Relaxed structures: F-43m AlSb(100) on P-3m1 BaMg2As2(10-11)

8 cells of AlSb(100) on 4 of BaMg2As2(10-11), with [011] along [1-210]; the film is strained by +2.5% and −0.9% in the plane and −0.8% along its normal. The learned potential PET-MAD placed the film on the substrate, for up to three pairs of terminations. DFT then relaxed up to 6 Å on each side of the interface, with the rest of the substrate held and the rest of the film rigid, and the same atoms of each slab alone.

The interface (64 Al, 56 As, 28 Ba, 56 Mg and 64 Sb atoms), relaxed in r2SCAN+rVV10:
268
Lattice="-8.9361 0 0 0 -17.2866 0 0 0 60.48" pbc="T T F"
Mg -4.47 -14.163 7.038
Mg -0.002 -14.163 7.038
Mg -6.704 -5.52 7.038
Mg -2.236 -5.52 7.038
As -6.703 -12.881 7.43
As -2.235 -12.881 7.43
As -4.469 -4.238 7.43
As -0.001 -4.238 7.43
Ba -4.47 -10.366 7.561
Ba -0.002 -10.366 7.561
Ba -6.704 -1.722 7.561
Ba -2.236 -1.722 7.561
As -4.47 -16.6 7.899
As -0.002 -16.6 7.899
As -6.704 -7.957 7.899
As -2.236 -7.957 7.899
Mg -6.703 -15.367 8.752
Mg -2.235 -15.367 8.752
Mg -4.469 -6.723 8.752
Mg -0.001 -6.723 8.752
Mg -6.703 -12.44 10.098
Mg -2.235 -12.44 10.098
Mg -4.469 -3.797 10.098
Mg -0.001 -3.797 10.098
As -4.47 -11.137 10.862
As -0.002 -11.137 10.862
As -6.704 -2.494 10.862
As -2.236 -2.494 10.862
Ba -6.704 -8.67 11.129
Ba -2.236 -8.67 11.129
Ba -4.47 -0.027 11.129
Ba -0.002 -0.027 11.129
As -6.703 -14.831 11.363
As -2.235 -14.831 11.363
As -4.469 -6.188 11.363
As -0.001 -6.188 11.363
Mg -4.468 -13.543 12.116
Mg 0 -13.543 12.116
Mg -6.702 -4.899 12.116
Mg -2.234 -4.899 12.116
Mg -4.468 -10.691 13.573
Mg 0 -10.691 13.573
Mg -6.702 -2.048 13.573
Mg -2.234 -2.048 13.573
As -6.702 -9.4 14.369
As -2.234 -9.4 14.369
As -4.468 -0.756 14.369
As 0 -0.756 14.369
Ba -6.702 -15.572 14.574
Ba -2.234 -15.572 14.574
Ba -4.468 -6.929 14.574
Ba 0 -6.929 14.574
As -4.468 -13.102 14.78
As 0 -13.102 14.78
As -6.702 -4.458 14.78
As -2.234 -4.458 14.78
Mg -6.702 -11.81 15.576
Mg -2.234 -11.81 15.576
Mg -4.468 -3.167 15.576
Mg 0 -3.167 15.576
Mg -6.702 -8.959 17.033
Mg -2.234 -8.959 17.033
Mg -4.468 -0.316 17.033
Mg 0 -0.316 17.033
As -6.702 -16.311 17.829
As -2.234 -16.311 17.829
As -4.468 -7.668 17.829
As 0 -7.668 17.829
Ba -4.468 -13.84 18.034
Ba 0 -13.84 18.034
Ba -6.702 -5.197 18.034
Ba -2.234 -5.197 18.034
As -6.702 -11.369 18.24
As -2.234 -11.369 18.24
As -4.468 -2.726 18.24
As 0 -2.726 18.24
Mg -4.468 -10.078 19.036
Mg 0 -10.078 19.036
Mg -6.702 -1.435 19.036
Mg -2.234 -1.435 19.036
Mg -6.702 -15.87 20.493
Mg -2.234 -15.87 20.493
Mg -4.468 -7.227 20.493
Mg 0 -7.227 20.493
As -4.468 -14.579 21.289
As 0 -14.579 21.289
As -6.702 -5.935 21.289
As -2.234 -5.935 21.289
Ba -6.702 -12.108 21.494
Ba -2.234 -12.108 21.494
Ba -4.468 -3.465 21.494
Ba 0 -3.465 21.494
As -4.468 -9.637 21.7
As 0 -9.637 21.7
As -6.702 -0.994 21.7
As -2.234 -0.994 21.7
Mg -4.468 -16.989 22.496
Mg 0 -16.989 22.496
Mg -6.702 -8.346 22.496
Mg -2.234 -8.346 22.496
Mg -4.468 -14.138 23.953
Mg 0 -14.138 23.953
Mg -6.702 -5.494 23.953
Mg -2.234 -5.494 23.953
As -6.683 -12.829 24.658
As -4.487 -4.186 24.658
As -2.275 -12.854 24.796
As -8.895 -4.21 24.796
Ba -0.028 -10.373 24.949
Ba -2.205 -1.73 24.948
Ba -4.484 -10.347 24.987
Ba -6.686 -1.704 24.987
As -8.913 -16.568 25.182
As -4.411 -16.566 25.16
As -6.758 -7.923 25.16
As -2.256 -7.924 25.182
Mg -6.664 -15.287 25.86
Mg -2.171 -15.274 25.912
Mg -4.506 -6.643 25.86
Mg -0.062 -6.63 25.913
Mg -6.716 -12.421 27.266
Mg -4.453 -3.778 27.265
Mg -2.174 -12.336 27.461
Mg -0.057 -3.693 27.462
As -8.919 -11.114 28.097
As -2.249 -2.471 28.097
As -6.6 -14.893 28.394
As -4.603 -11.132 28.435
As -4.568 -6.249 28.394
As -6.564 -2.489 28.437
Ba -4.316 -17.236 28.47
Ba -6.852 -8.593 28.472
As -2.102 -14.735 28.68
As -0.13 -6.092 28.68
Ba -2.249 -8.681 28.781
Ba -8.92 -0.039 28.784
Mg -8.614 -13.461 29.212
Mg -2.554 -4.818 29.212
Mg -4.553 -13.653 29.38
Mg -6.614 -5.01 29.382
Al -5.071 -10.533 30.863
Al -6.092 -1.885 30.863
Al -1.792 -14.353 31.127
Al -0.443 -5.71 31.127
Sb -7.619 -9.875 31.692
Sb -3.541 -1.229 31.691
Sb -8.191 -14.168 31.933
Sb -2.979 -5.523 31.933
Sb -2.794 -9.929 31.986
Sb -8.37 -1.286 31.987
Sb -4.13 -14.078 32.173
Sb -7.041 -5.437 32.173
Al -7.927 -11.939 33.432
Al -3.239 -3.294 33.432
Al -3.685 -16.469 33.472
Al -8.059 -16.387 33.503
Al -7.481 -7.828 33.473
Al -3.106 -7.743 33.502
Al -3.416 -11.947 33.636
Al -7.75 -3.304 33.636
Sb -5.819 -16.31 35.043
Sb -1.356 -16.313 34.986
Sb -5.707 -11.956 35.03
Sb -1.14 -11.973 35.049
Sb -5.346 -7.667 35.042
Sb -0.874 -7.67 34.986
Sb -5.46 -3.313 35.029
Sb -1.09 -3.329 35.049
Al -5.583 -14.137 36.585
Al -1.115 -14.137 36.585
Al -5.583 -9.816 36.585
Al -1.115 -9.816 36.585
Al -5.583 -5.494 36.585
Al -1.115 -5.494 36.585
Al -5.583 -1.172 36.585
Al -1.115 -1.172 36.585
Sb -7.817 -14.137 38.086
Sb -3.349 -14.137 38.086
Sb -7.817 -9.815 38.086
Sb -3.349 -9.815 38.086
Sb -7.817 -5.494 38.086
Sb -3.349 -5.494 38.086
Sb -7.817 -1.172 38.086
Sb -3.349 -1.172 38.086
Al -7.817 -16.298 39.645
Al -3.349 -16.298 39.645
Al -7.817 -11.977 39.645
Al -3.349 -11.977 39.645
Al -7.817 -7.655 39.645
Al -3.349 -7.655 39.645
Al -7.817 -3.333 39.645
Al -3.349 -3.333 39.645
Sb -5.583 -16.298 41.145
Sb -1.115 -16.298 41.145
Sb -5.583 -11.976 41.145
Sb -1.115 -11.976 41.145
Sb -5.583 -7.654 41.145
Sb -1.115 -7.654 41.145
Sb -5.583 -3.333 41.145
Sb -1.115 -3.333 41.145
Al -5.583 -14.137 42.704
Al -1.115 -14.137 42.704
Al -5.583 -9.816 42.704
Al -1.115 -9.816 42.704
Al -5.583 -5.494 42.704
Al -1.115 -5.494 42.704
Al -5.583 -1.172 42.704
Al -1.115 -1.172 42.704
Sb -7.817 -14.137 44.205
Sb -3.349 -14.137 44.205
Sb -7.817 -9.815 44.205
Sb -3.349 -9.815 44.205
Sb -7.817 -5.494 44.205
Sb -3.349 -5.494 44.205
Sb -7.817 -1.172 44.205
Sb -3.349 -1.172 44.205
Al -7.817 -16.298 45.763
Al -3.349 -16.298 45.763
Al -7.817 -11.977 45.763
Al -3.349 -11.977 45.763
Al -7.817 -7.655 45.763
Al -3.349 -7.655 45.763
Al -7.817 -3.333 45.763
Al -3.349 -3.333 45.763
Sb -5.583 -16.298 47.264
Sb -1.115 -16.298 47.264
Sb -5.583 -11.976 47.264
Sb -1.115 -11.976 47.264
Sb -5.583 -7.654 47.264
Sb -1.115 -7.654 47.264
Sb -5.583 -3.333 47.264
Sb -1.115 -3.333 47.264
Al -5.583 -14.137 48.823
Al -1.115 -14.137 48.823
Al -5.583 -9.816 48.823
Al -1.115 -9.816 48.823
Al -5.583 -5.494 48.823
Al -1.115 -5.494 48.823
Al -5.583 -1.172 48.823
Al -1.115 -1.172 48.823
Sb -7.779 -14.141 50.319
Sb -3.386 -14.141 50.32
Sb -7.854 -9.819 50.32
Sb -3.311 -9.82 50.319
Sb -7.779 -5.498 50.319
Sb -3.386 -5.498 50.32
Sb -7.854 -1.176 50.32
Sb -3.311 -1.176 50.319
Al -7.807 -16.299 51.928
Al -3.346 -16.302 51.933
Al -7.814 -11.981 51.933
Al -3.339 -11.977 51.928
Al -7.807 -7.655 51.928
Al -3.346 -7.659 51.933
Al -7.814 -3.338 51.933
Al -3.339 -3.334 51.928
Al -5.568 -14.121 52.8
Al -1.1 -9.799 52.8
Al -5.568 -5.478 52.8
Al -1.1 -1.156 52.8
Sb -5.578 -16.578 53.485
Sb -1.107 -15.984 53.477
Sb -1.11 -12.257 53.485
Sb -5.576 -11.662 53.477
Sb -5.578 -7.935 53.485
Sb -1.107 -7.34 53.477
Sb -1.11 -3.614 53.485
Sb -5.576 -3.019 53.477

The strained slab of F-43m AlSb(100) alone (64 Al and 64 Sb atoms), relaxed in r2SCAN+rVV10:
128
Lattice="-8.9361 0 0 0 -17.2866 0 0 0 35.84" pbc="T T F"
Sb -7.555 -14.154 7.067
Sb -3.613 -14.154 7.067
Sb -8.08 -9.832 7.066
Sb -3.087 -9.832 7.066
Sb -7.555 -5.511 7.066
Sb -3.614 -5.511 7.066
Sb -8.081 -1.19 7.066
Sb -3.087 -1.189 7.067
Al -1.116 -14.147 7.53
Al -5.583 -9.824 7.535
Al -1.116 -5.503 7.529
Al -5.584 -1.182 7.532
Al -7.822 -16.316 8.71
Al -3.349 -16.315 8.71
Al -7.817 -11.992 8.71
Al -3.353 -11.993 8.71
Al -7.822 -7.672 8.71
Al -3.349 -7.672 8.71
Al -7.818 -3.35 8.71
Al -3.353 -3.351 8.71
Sb -5.585 -16.332 10.259
Sb -1.117 -16.306 10.262
Sb -5.585 -11.984 10.262
Sb -1.117 -12.011 10.259
Sb -5.585 -7.689 10.259
Sb -1.117 -7.663 10.263
Sb -1.118 -3.367 10.259
Sb -5.585 -3.341 10.262
Al -5.585 -14.159 11.823
Al -1.117 -14.159 11.823
Al -5.585 -9.837 11.823
Al -1.117 -9.837 11.823
Al -5.585 -5.515 11.823
Al -1.117 -5.515 11.823
Al -5.585 -1.194 11.823
Al -1.117 -1.194 11.823
Sb -7.819 -14.158 13.324
Sb -3.351 -14.158 13.324
Sb -7.819 -9.836 13.324
Sb -3.351 -9.836 13.324
Sb -7.819 -5.515 13.324
Sb -3.351 -5.515 13.324
Sb -7.819 -1.193 13.324
Sb -3.351 -1.193 13.324
Al -7.819 -16.319 14.882
Al -3.351 -16.319 14.882
Al -7.819 -11.998 14.882
Al -3.351 -11.998 14.882
Al -7.819 -7.676 14.882
Al -3.351 -7.676 14.882
Al -7.819 -3.354 14.882
Al -3.351 -3.354 14.882
Sb -5.585 -16.319 16.383
Sb -1.117 -16.319 16.383
Sb -5.585 -11.997 16.383
Sb -1.117 -11.997 16.383
Sb -5.585 -7.676 16.383
Sb -1.117 -7.676 16.383
Sb -5.585 -3.354 16.383
Sb -1.117 -3.354 16.383
Al -5.585 -14.159 17.942
Al -1.117 -14.159 17.942
Al -5.585 -9.837 17.942
Al -1.117 -9.837 17.942
Al -5.585 -5.515 17.942
Al -1.117 -5.515 17.942
Al -5.585 -1.194 17.942
Al -1.117 -1.194 17.942
Sb -7.819 -14.158 19.443
Sb -3.351 -14.158 19.443
Sb -7.819 -9.836 19.443
Sb -3.351 -9.836 19.443
Sb -7.819 -5.515 19.443
Sb -3.351 -5.515 19.443
Sb -7.819 -1.193 19.443
Sb -3.351 -1.193 19.443
Al -7.819 -16.319 21.001
Al -3.351 -16.319 21.001
Al -7.819 -11.998 21.001
Al -3.351 -11.998 21.001
Al -7.819 -7.676 21.001
Al -3.351 -7.676 21.001
Al -7.819 -3.354 21.001
Al -3.351 -3.354 21.001
Sb -5.585 -16.319 22.502
Sb -1.117 -16.319 22.502
Sb -5.585 -11.997 22.502
Sb -1.117 -11.997 22.502
Sb -5.585 -7.676 22.502
Sb -1.117 -7.676 22.502
Sb -5.585 -3.354 22.502
Sb -1.117 -3.354 22.502
Al -5.585 -14.159 24.061
Al -1.117 -14.159 24.061
Al -5.585 -9.837 24.061
Al -1.117 -9.837 24.061
Al -5.585 -5.515 24.061
Al -1.117 -5.515 24.061
Al -5.585 -1.194 24.061
Al -1.117 -1.194 24.061
Sb -7.781 -14.162 25.556
Sb -3.388 -14.162 25.558
Sb -7.856 -9.841 25.558
Sb -3.313 -9.841 25.556
Sb -7.781 -5.519 25.556
Sb -3.388 -5.519 25.558
Sb -7.856 -1.197 25.558
Sb -3.313 -1.198 25.556
Al -7.809 -16.32 27.166
Al -3.348 -16.324 27.171
Al -7.816 -12.002 27.171
Al -3.341 -11.998 27.166
Al -7.809 -7.677 27.166
Al -3.348 -7.68 27.171
Al -7.816 -3.359 27.171
Al -3.341 -3.355 27.166
Al -5.57 -14.142 28.038
Al -1.102 -9.82 28.038
Al -5.57 -5.499 28.038
Al -1.102 -1.177 28.038
Sb -5.58 -16.6 28.723
Sb -1.11 -16.005 28.715
Sb -1.113 -12.278 28.723
Sb -5.578 -11.683 28.715
Sb -5.58 -7.956 28.723
Sb -1.11 -7.362 28.715
Sb -1.113 -3.635 28.723
Sb -5.578 -3.04 28.715

The interface (64 Al, 56 As, 28 Ba, 56 Mg and 64 Sb atoms), relaxed in r2SCAN+rVV10:
268
Lattice="-8.9361 0 0 0 -17.2866 0 0 0 61.44" pbc="T T F"
Mg -4.47 -14.163 6.626
Mg -0.002 -14.163 6.626
Mg -6.704 -5.52 6.626
Mg -2.236 -5.52 6.626
As -6.703 -12.881 7.018
As -2.235 -12.881 7.018
As -4.469 -4.238 7.018
As -0.001 -4.238 7.018
Ba -4.47 -10.366 7.149
Ba -0.002 -10.366 7.149
Ba -6.704 -1.722 7.149
Ba -2.236 -1.722 7.149
As -4.47 -16.6 7.487
As -0.002 -16.6 7.487
As -6.704 -7.957 7.487
As -2.236 -7.957 7.487
Mg -6.703 -15.367 8.34
Mg -2.235 -15.367 8.34
Mg -4.469 -6.723 8.34
Mg -0.001 -6.723 8.34
Mg -6.703 -12.44 9.687
Mg -2.235 -12.44 9.687
Mg -4.469 -3.797 9.687
Mg -0.001 -3.797 9.687
As -4.47 -11.137 10.45
As -0.002 -11.137 10.45
As -6.704 -2.494 10.45
As -2.236 -2.494 10.45
Ba -6.704 -8.67 10.718
Ba -2.236 -8.67 10.718
Ba -4.47 -0.027 10.718
Ba -0.002 -0.027 10.718
As -6.703 -14.831 10.951
As -2.235 -14.831 10.951
As -4.469 -6.188 10.951
As -0.001 -6.188 10.951
Mg -4.468 -13.543 11.704
Mg 0 -13.543 11.704
Mg -6.702 -4.899 11.704
Mg -2.234 -4.899 11.704
Mg -4.468 -10.691 13.161
Mg 0 -10.691 13.161
Mg -6.702 -2.048 13.161
Mg -2.234 -2.048 13.161
As -6.702 -9.4 13.957
As -2.234 -9.4 13.957
As -4.468 -0.756 13.957
As 0 -0.756 13.957
Ba -6.702 -15.572 14.163
Ba -2.234 -15.572 14.163
Ba -4.468 -6.929 14.163
Ba 0 -6.929 14.163
As -4.468 -13.102 14.368
As 0 -13.102 14.368
As -6.702 -4.458 14.368
As -2.234 -4.458 14.368
Mg -6.702 -11.81 15.164
Mg -2.234 -11.81 15.164
Mg -4.468 -3.167 15.164
Mg 0 -3.167 15.164
Mg -6.702 -8.959 16.621
Mg -2.234 -8.959 16.621
Mg -4.468 -0.316 16.621
Mg 0 -0.316 16.621
As -6.702 -16.311 17.417
As -2.234 -16.311 17.417
As -4.468 -7.668 17.417
As 0 -7.668 17.417
Ba -4.468 -13.84 17.623
Ba 0 -13.84 17.623
Ba -6.702 -5.197 17.623
Ba -2.234 -5.197 17.623
As -6.702 -11.369 17.828
As -2.234 -11.369 17.828
As -4.468 -2.726 17.828
As 0 -2.726 17.828
Mg -4.468 -10.078 18.624
Mg 0 -10.078 18.624
Mg -6.702 -1.435 18.624
Mg -2.234 -1.435 18.624
Mg -6.702 -15.87 20.081
Mg -2.234 -15.87 20.081
Mg -4.468 -7.227 20.081
Mg 0 -7.227 20.081
As -4.468 -14.579 20.877
As 0 -14.579 20.877
As -6.702 -5.935 20.877
As -2.234 -5.935 20.877
Ba -6.702 -12.108 21.083
Ba -2.234 -12.108 21.083
Ba -4.468 -3.465 21.083
Ba 0 -3.465 21.083
As -4.468 -9.637 21.288
As 0 -9.637 21.288
As -6.702 -0.994 21.288
As -2.234 -0.994 21.288
Mg -4.468 -16.989 22.084
Mg 0 -16.989 22.084
Mg -6.702 -8.346 22.084
Mg -2.234 -8.346 22.084
Mg -4.468 -14.138 23.541
Mg 0 -14.138 23.541
Mg -6.702 -5.494 23.541
Mg -2.234 -5.494 23.541
As -6.7 -12.83 24.289
As -2.205 -12.846 24.341
As -8.934 -4.206 24.309
As -4.482 -4.202 24.297
Ba -4.453 -10.34 24.527
Ba -6.708 -1.696 24.511
Ba -2.239 -1.719 24.538
Ba -8.914 -10.346 24.573
As -8.915 -16.553 24.742
As -4.473 -16.562 24.756
As -6.718 -7.902 24.804
As -2.213 -7.911 24.802
Mg -2.227 -15.312 25.435
Mg -4.461 -6.65 25.431
Mg -6.681 -15.241 25.555
Mg -0.013 -6.603 25.601
Mg -6.552 -12.372 26.915
Mg -4.414 -3.69 26.911
Mg -0.135 -3.743 26.93
Mg -2.311 -12.303 26.963
As -4.414 -10.958 27.684
As -6.776 -2.452 27.687
As -2.269 -2.44 27.782
As -8.856 -11.113 27.877
As -2.29 -14.749 28.036
Ba -0.047 -0.007 28.041
As -4.435 -6.13 28.052
Ba -4.451 -17.253 28.191
As -6.604 -14.756 28.179
Ba -6.626 -8.621 28.21
As -0.057 -6.14 28.288
Ba -2.234 -8.649 28.375
Mg -8.902 -13.685 28.719
Mg -6.786 -4.846 28.749
Mg -2.257 -4.775 28.925
Mg -4.447 -13.279 29.049
Sb -7.441 -11.496 30.253
Sb -6.739 -1.555 30.354
Sb -1.993 -15.805 30.594
Sb -4.833 -5.518 30.758
Al -8.094 -16.466 31.542
Al -3.384 -12.764 31.582
Al -7.35 -3.827 31.722
Al -3.397 -3.313 31.68
Al -3.312 -0.654 31.813
Al -7.919 -13.768 31.879
Al -7.979 -9.683 32.17
Al -3.477 -10.241 32.354
Sb -0.984 -4.284 32.853
Sb -5.636 -17.185 33.039
Sb -5.652 -8.643 33.007
Sb -1.31 -8.604 32.988
Sb -5.633 -12.972 33.166
Sb -1.215 -13 33.21
Sb -1.079 -17.283 33.292
Sb -5.403 -4.176 33.494
Al -1.129 -6.399 34.606
Al -5.603 -15.114 34.731
Al -5.654 -10.816 34.712
Al -1.14 -10.802 34.699
Al -5.617 -6.524 34.741
Al -1.099 -2.255 34.678
Al -1.178 -15.111 34.788
Al -5.627 -1.892 34.796
Sb -7.849 -15.101 36.224
Sb -3.381 -15.101 36.224
Sb -7.849 -10.78 36.224
Sb -3.381 -10.78 36.224
Sb -7.849 -6.458 36.224
Sb -3.381 -6.458 36.224
Sb -7.849 -2.137 36.224
Sb -3.381 -2.137 36.224
Al -7.849 -17.263 37.782
Al -3.381 -17.263 37.782
Al -7.849 -12.941 37.782
Al -3.381 -12.941 37.782
Al -7.849 -8.62 37.782
Al -3.381 -8.62 37.782
Al -7.849 -4.298 37.782
Al -3.381 -4.298 37.782
Sb -5.615 -17.262 39.283
Sb -1.147 -17.262 39.283
Sb -5.615 -12.941 39.283
Sb -1.147 -12.941 39.283
Sb -5.615 -8.619 39.283
Sb -1.147 -8.619 39.283
Sb -5.615 -4.297 39.283
Sb -1.147 -4.297 39.283
Al -5.615 -15.102 40.842
Al -1.147 -15.102 40.842
Al -5.615 -10.78 40.842
Al -1.147 -10.78 40.842
Al -5.615 -6.459 40.842
Al -1.147 -6.459 40.842
Al -5.615 -2.137 40.842
Al -1.147 -2.137 40.842
Sb -7.849 -15.101 42.343
Sb -3.381 -15.101 42.343
Sb -7.849 -10.78 42.343
Sb -3.381 -10.78 42.343
Sb -7.849 -6.458 42.343
Sb -3.381 -6.458 42.343
Sb -7.849 -2.137 42.343
Sb -3.381 -2.137 42.343
Al -7.849 -17.263 43.901
Al -3.381 -17.263 43.901
Al -7.849 -12.941 43.901
Al -3.381 -12.941 43.901
Al -7.849 -8.62 43.901
Al -3.381 -8.62 43.901
Al -7.849 -4.298 43.901
Al -3.381 -4.298 43.901
Sb -5.615 -17.262 45.402
Sb -1.147 -17.262 45.402
Sb -5.615 -12.941 45.402
Sb -1.147 -12.941 45.402
Sb -5.615 -8.619 45.402
Sb -1.147 -8.619 45.402
Sb -5.615 -4.297 45.402
Sb -1.147 -4.297 45.402
Al -5.615 -15.102 46.961
Al -1.147 -15.102 46.961
Al -5.615 -10.78 46.961
Al -1.147 -10.78 46.961
Al -5.615 -6.459 46.961
Al -1.147 -6.459 46.961
Al -5.615 -2.137 46.961
Al -1.147 -2.137 46.961
Sb -7.849 -15.101 48.462
Sb -3.381 -15.101 48.462
Sb -7.849 -10.78 48.462
Sb -3.381 -10.78 48.462
Sb -7.849 -6.458 48.462
Sb -3.381 -6.458 48.462
Sb -7.849 -2.137 48.462
Sb -3.381 -2.137 48.462
Al -7.849 -17.284 50.018
Al -3.381 -17.242 50.008
Al -3.381 -12.963 50.018
Al -7.849 -12.921 50.008
Al -7.849 -8.641 50.018
Al -3.381 -8.599 50.008
Al -7.849 -4.277 50.008
Al -3.381 -4.319 50.018
Sb -5.605 -17.244 51.522
Sb -1.154 -17.242 51.524
Sb -5.622 -12.921 51.524
Sb -1.137 -12.922 51.522
Sb -5.605 -8.601 51.522
Sb -1.154 -8.599 51.524
Sb -5.622 -4.277 51.524
Sb -1.137 -4.279 51.522
Al -6.283 -15.082 52.913
Al -0.485 -15.085 52.923
Al -4.953 -10.764 52.923
Al -1.815 -10.761 52.913
Al -6.283 -6.439 52.913
Al -0.485 -6.442 52.923
Al -4.953 -2.12 52.923
Al -1.815 -2.117 52.913
Sb -7.846 -15.224 54.915
Sb -3.378 -10.902 54.915
Sb -7.846 -6.581 54.915
Sb -3.378 -2.259 54.915

The strained slab of F-43m AlSb(100) alone (64 Al and 64 Sb atoms), relaxed in r2SCAN+rVV10:
128
Lattice="-8.9361 0 0 0 -17.2866 0 0 0 38.4" pbc="T T F"
Sb -3.567 -15.134 6.639
Sb -7.718 -10.811 6.619
Sb -3.565 -6.491 6.639
Sb -7.719 -2.167 6.62
Al -3.301 -16.674 8.622
Al -3.301 -13.591 8.62
Al -7.753 -12.349 8.619
Al -7.751 -9.272 8.618
Al -3.301 -8.032 8.622
Al -3.302 -4.949 8.621
Al -7.754 -3.706 8.62
Al -7.752 -0.628 8.619
Sb -1.058 -17.285 9.986
Sb -5.528 -12.964 9.998
Sb -1.058 -12.982 9.986
Sb -5.527 -8.66 10
Sb -1.057 -8.642 9.986
Sb -5.528 -4.321 9.999
Sb -1.059 -4.339 9.987
Sb -5.527 -0.017 10
Al -5.55 -15.134 11.568
Al -1.053 -15.134 11.578
Al -5.527 -10.813 11.58
Al -1.088 -10.812 11.564
Al -5.55 -6.491 11.568
Al -1.053 -6.491 11.578
Al -5.527 -2.17 11.58
Al -1.088 -2.169 11.565
Sb -7.772 -15.138 13.072
Sb -3.304 -15.138 13.072
Sb -7.772 -10.816 13.072
Sb -3.304 -10.816 13.072
Sb -7.772 -6.494 13.072
Sb -3.304 -6.494 13.072
Sb -7.772 -2.173 13.072
Sb -3.304 -2.173 13.072
Al -7.772 -12.977 14.63
Al -3.304 -12.977 14.63
Al -7.772 -8.656 14.63
Al -3.304 -8.656 14.63
Al -7.772 -4.334 14.63
Al -3.304 -4.334 14.63
Al -7.772 -0.012 14.63
Al -3.304 -0.012 14.63
Sb -5.538 -12.977 16.131
Sb -1.07 -12.977 16.131
Sb -5.538 -8.655 16.131
Sb -1.07 -8.655 16.131
Sb -5.538 -4.333 16.131
Sb -1.07 -4.333 16.131
Sb -5.538 -0.012 16.131
Sb -1.07 -0.012 16.131
Al -5.538 -15.138 17.69
Al -1.07 -15.138 17.69
Al -5.538 -10.817 17.69
Al -1.07 -10.817 17.69
Al -5.538 -6.495 17.69
Al -1.07 -6.495 17.69
Al -5.538 -2.173 17.69
Al -1.07 -2.173 17.69
Sb -7.772 -15.138 19.191
Sb -3.304 -15.138 19.191
Sb -7.772 -10.816 19.191
Sb -3.304 -10.816 19.191
Sb -7.772 -6.494 19.191
Sb -3.304 -6.494 19.191
Sb -7.772 -2.173 19.191
Sb -3.304 -2.173 19.191
Al -7.772 -12.977 20.749
Al -3.304 -12.977 20.749
Al -7.772 -8.656 20.749
Al -3.304 -8.656 20.749
Al -7.772 -4.334 20.749
Al -3.304 -4.334 20.749
Al -7.772 -0.012 20.749
Al -3.304 -0.012 20.749
Sb -5.538 -12.977 22.25
Sb -1.07 -12.977 22.25
Sb -5.538 -8.655 22.25
Sb -1.07 -8.655 22.25
Sb -5.538 -4.333 22.25
Sb -1.07 -4.333 22.25
Sb -5.538 -0.012 22.25
Sb -1.07 -0.012 22.25
Al -5.538 -15.138 23.808
Al -1.07 -15.138 23.808
Al -5.538 -10.817 23.808
Al -1.07 -10.817 23.808
Al -5.538 -6.495 23.808
Al -1.07 -6.495 23.808
Al -5.538 -2.173 23.808
Al -1.07 -2.173 23.808
Sb -7.772 -15.138 25.309
Sb -3.304 -15.138 25.309
Sb -7.772 -10.816 25.309
Sb -3.304 -10.816 25.309
Sb -7.772 -6.494 25.309
Sb -3.304 -6.494 25.309
Sb -7.772 -2.173 25.309
Sb -3.304 -2.173 25.309
Al -3.304 -17.278 26.856
Al -7.772 -12.957 26.856
Al -3.304 -12.999 26.866
Al -7.772 -8.677 26.866
Al -3.304 -8.635 26.856
Al -3.304 -4.355 26.866
Al -7.772 -4.313 26.856
Al -7.772 -0.034 26.866
Sb -5.528 -17.28 28.37
Sb -1.077 -17.279 28.372
Sb -5.545 -12.957 28.372
Sb -1.06 -12.959 28.37
Sb -5.528 -8.637 28.37
Sb -1.077 -8.635 28.372
Sb -5.545 -4.314 28.372
Sb -1.06 -4.315 28.37
Al -6.206 -15.118 29.76
Al -0.408 -15.121 29.771
Al -4.876 -10.8 29.771
Al -1.738 -10.797 29.76
Al -6.206 -6.475 29.76
Al -0.408 -6.478 29.771
Al -4.876 -2.156 29.771
Al -1.738 -2.154 29.76
Sb -7.769 -15.26 31.763
Sb -3.301 -10.939 31.763
Sb -7.769 -6.617 31.763
Sb -3.301 -2.295 31.763
